Relaxed surfaces of TlBiS2 (Fd-3m)

Miller indices refer to the conventional cell with roughly a = 11.9 Å. A slab's termination, or an adsorbate's site, needn't be the most stable one. Unless it was free, the lattice is the bulk crystal's, which may come from another functional.

A (100) slab (8 Bi, 16 S and 8 Tl atoms), relaxed in r2SCAN:
32
Lattice="8.4867 0 0 0 8.4867 0 0 0 23.7416" pbc="T T F"
Tl 4.282 4.243 7.112
Tl 8.448 4.243 7.112
Bi 4.38 0 7.486
Bi 8.35 0 7.486
S 6.365 1.847 7.461
S 6.365 6.64 7.461
S 2.122 2.026 7.556
S 2.122 6.461 7.556
S 0.102 0 10.028
S 4.141 0 10.028
Bi 2.122 2.239 10.127
Bi 2.122 6.248 10.127
S 0.264 4.243 10.178
S 3.979 4.243 10.178
Tl 6.365 2.198 10.445
Tl 6.365 6.289 10.445
Tl 0.076 0 13.296
Tl 4.167 0 13.296
S 2.122 2.386 13.564
Bi 0.117 4.243 13.615
Bi 4.126 4.243 13.615
S 2.122 6.101 13.564
S 6.365 2.224 13.713
S 6.365 6.263 13.713
S 4.339 4.243 16.186
S 8.391 4.243 16.186
S 4.518 0 16.281
S 8.212 0 16.281
Bi 6.365 1.985 16.256
Bi 6.365 6.502 16.256
Tl 2.122 2.083 16.629
Tl 2.122 6.404 16.629

A (100) slab with O added as an adsorbate (8 Bi, 1 O, 16 S and 8 Tl atoms), relaxed in r2SCAN with the first 16 atoms held:
33
Lattice="8.4867 0 0 0 8.4867 0 0 0 23.7416" pbc="T T F"
Tl 4.282 4.243 5.862
Tl 8.448 4.243 5.862
Bi 4.38 0 6.236
Bi 8.35 0 6.236
S 6.365 1.847 6.211
S 6.365 6.64 6.211
S 2.122 2.026 6.306
S 2.122 6.461 6.306
S 0.102 0 8.778
S 4.141 0 8.778
Bi 2.122 2.239 8.877
S 0.264 4.243 8.928
S 3.979 4.243 8.928
Bi 2.122 6.248 8.877
Tl 6.365 2.198 9.195
Tl 6.365 6.289 9.195
Tl 0.088 0.038 11.899
Tl 4.272 0.099 12.144
Bi 4.139 4.312 12.325
S 2.29 6.146 12.278
S 2.107 2.385 12.354
Bi 0.193 4.262 12.417
S 6.333 6.232 12.503
S 6.668 2.209 12.699
S 0.056 8.101 14.788
S 4.305 4.308 14.902
S 0.074 4.426 14.988
Bi 6.418 6.459 15.038
S 4.76 0.119 15.124
Bi 6.392 2.243 15.225
Tl 2.174 2.107 15.39
O 8.112 0.893 15.7
Tl 2.317 6.382 15.914

A (100) slab (8 Bi, 16 S and 8 Tl atoms), relaxed in r2SCAN with the first 16 atoms held:
32
Lattice="8.4867 0 0 0 8.4867 0 0 0 23.7416" pbc="T T F"
Tl 4.282 4.243 5.862
Tl 8.448 4.243 5.862
Bi 4.38 0 6.236
Bi 8.35 0 6.236
S 6.365 1.847 6.211
S 6.365 6.64 6.211
S 2.122 2.026 6.306
S 2.122 6.461 6.306
S 0.102 0 8.778
S 4.141 0 8.778
Bi 2.122 2.239 8.877
S 0.264 4.243 8.928
S 3.979 4.243 8.928
Bi 2.122 6.248 8.877
Tl 6.365 2.198 9.195
Tl 6.365 6.289 9.195
Tl 4.262 0.036 12.047
Tl 0.171 8.432 12.054
S 2.128 2.378 12.319
Bi 0.195 4.25 12.384
Bi 4.208 4.218 12.356
S 2.316 6.088 12.358
S 6.597 2.212 12.471
S 6.351 6.242 12.484
S 4.438 4.083 14.924
S 0.004 4.337 14.948
S 4.621 0.08 15.012
Bi 6.438 2.033 15.006
Bi 6.462 6.528 15.021
S 8.318 8.386 15.024
Tl 2.162 2.081 15.386
Tl 2.222 6.441 15.406

A (100) slab with S added as an adsorbate (8 Bi, 17 S and 8 Tl atoms), relaxed in r2SCAN with the first 16 atoms held:
33
Lattice="8.4867 0 0 0 8.4867 0 0 0 23.7416" pbc="T T F"
Tl 4.282 4.243 5.862
Tl 8.448 4.243 5.862
Bi 4.38 0 6.236
Bi 8.35 0 6.236
S 6.365 1.847 6.211
S 6.365 6.64 6.211
S 2.122 2.026 6.306
S 2.122 6.461 6.306
S 0.102 0 8.778
S 4.141 0 8.778
Bi 2.122 2.239 8.877
S 0.264 4.243 8.928
S 3.979 4.243 8.928
Bi 2.122 6.248 8.877
Tl 6.365 2.198 9.195
Tl 6.365 6.289 9.195
S 2.377 2.232 12.038
Bi 4.287 4.105 12.05
Tl 0.338 8.291 12.082
Tl 4.528 8.375 12.146
S 2.54 5.989 12.287
S 6.857 2.078 12.435
Bi 0.352 4.058 12.444
S 6.585 5.975 12.76
S 4.199 3.347 14.649
Bi 6.736 1.879 15.011
S 0.354 4.026 15.007
S 0.192 0.08 15.063
S 4.961 8.33 15.144
Bi 6.79 6.436 15.255
Tl 2.459 6.374 15.361
S 4.847 4.594 16.166
Tl 2.143 1.973 16.291

A (100) slab (8 Bi, 16 S and 8 Tl atoms), relaxed in HSE06+D4 with the first 16 atoms held:
32
Lattice="8.4867 0 0 0 8.4867 0 0 0 23.7416" pbc="T T F"
Tl 4.282 4.243 5.862
Tl 8.448 4.243 5.862
Bi 4.38 0 6.236
Bi 8.35 0 6.236
S 6.365 1.847 6.211
S 6.365 6.64 6.211
S 2.122 2.026 6.306
S 2.122 6.461 6.306
S 0.102 0 8.778
S 4.141 0 8.778
Bi 2.122 2.239 8.877
S 0.264 4.243 8.928
S 3.979 4.243 8.928
Bi 2.122 6.248 8.877
Tl 6.365 2.198 9.195
Tl 6.365 6.289 9.195
Tl 0.067 0 12.06
Tl 4.176 0 12.06
S 2.122 2.435 12.311
S 2.122 6.052 12.311
Bi 0.111 4.243 12.391
Bi 4.132 4.243 12.391
S 6.365 2.276 12.571
S 6.365 6.211 12.571
S 4.323 4.243 14.932
S 8.407 4.243 14.932
S 4.557 0 15.081
S 8.173 0 15.081
Bi 6.365 1.989 15.072
Bi 6.365 6.498 15.072
Tl 2.122 2.086 15.37
Tl 2.122 6.401 15.37

A (100) slab with O added as an adsorbate (8 Bi, 1 O, 16 S and 8 Tl atoms), relaxed in HSE06+D4 with the first 16 atoms held:
33
Lattice="8.4867 0 0 0 8.4867 0 0 0 23.7416" pbc="T T F"
Tl 4.282 4.243 5.862
Tl 8.448 4.243 5.862
Bi 4.38 0 6.236
Bi 8.35 0 6.236
S 6.365 1.847 6.211
S 6.365 6.64 6.211
S 2.122 2.026 6.306
S 2.122 6.461 6.306
S 0.102 0 8.778
S 4.141 0 8.778
Bi 2.122 2.239 8.877
S 0.264 4.243 8.928
S 3.979 4.243 8.928
Bi 2.122 6.248 8.877
Tl 6.365 2.198 9.195
Tl 6.365 6.289 9.195
Tl 0.169 8.463 11.903
Tl 4.327 0.035 12.132
S 2.162 2.379 12.241
S 2.339 6.056 12.227
Bi 4.18 4.258 12.267
Bi 0.229 4.224 12.36
S 6.411 6.155 12.521
S 6.77 2.151 12.68
S 4.388 4.212 14.82
S 0.095 8.041 14.782
S 0.117 4.341 14.915
Bi 6.502 6.393 15.019
S 4.889 0.064 15.103
Bi 6.486 2.202 15.178
Tl 2.262 2.072 15.269
O 8.16 0.832 15.678
Tl 2.427 6.369 16.011

A (100) slab with S added as an adsorbate (8 Bi, 17 S and 8 Tl atoms), relaxed in HSE06+D4 with the first 16 atoms held:
33
Lattice="8.4867 0 0 0 8.4867 0 0 0 23.7416" pbc="T T F"
Tl 4.282 4.243 5.862
Tl 8.448 4.243 5.862
Bi 4.38 0 6.236
Bi 8.35 0 6.236
S 6.365 1.847 6.211
S 6.365 6.64 6.211
S 2.122 2.026 6.306
S 2.122 6.461 6.306
S 0.102 0 8.778
S 4.141 0 8.778
Bi 2.122 2.239 8.877
S 0.264 4.243 8.928
S 3.979 4.243 8.928
Bi 2.122 6.248 8.877
Tl 6.365 2.198 9.195
Tl 6.365 6.289 9.195
S 2.239 2.3 12.008
Bi 4.194 4.12 12.033
Tl 0.203 8.298 12.074
Tl 4.391 8.422 12.143
S 2.448 5.972 12.186
Bi 0.235 4.072 12.401
S 6.748 2.14 12.457
S 6.407 5.953 12.778
S 4.078 3.386 14.601
S 0.237 4.066 14.945
Bi 6.623 1.926 15.005
S 0.033 0.125 15.087
S 4.868 8.377 15.142
Bi 6.643 6.461 15.237
Tl 2.336 6.398 15.273
S 4.728 4.634 16.108
Tl 2.019 2.017 16.228
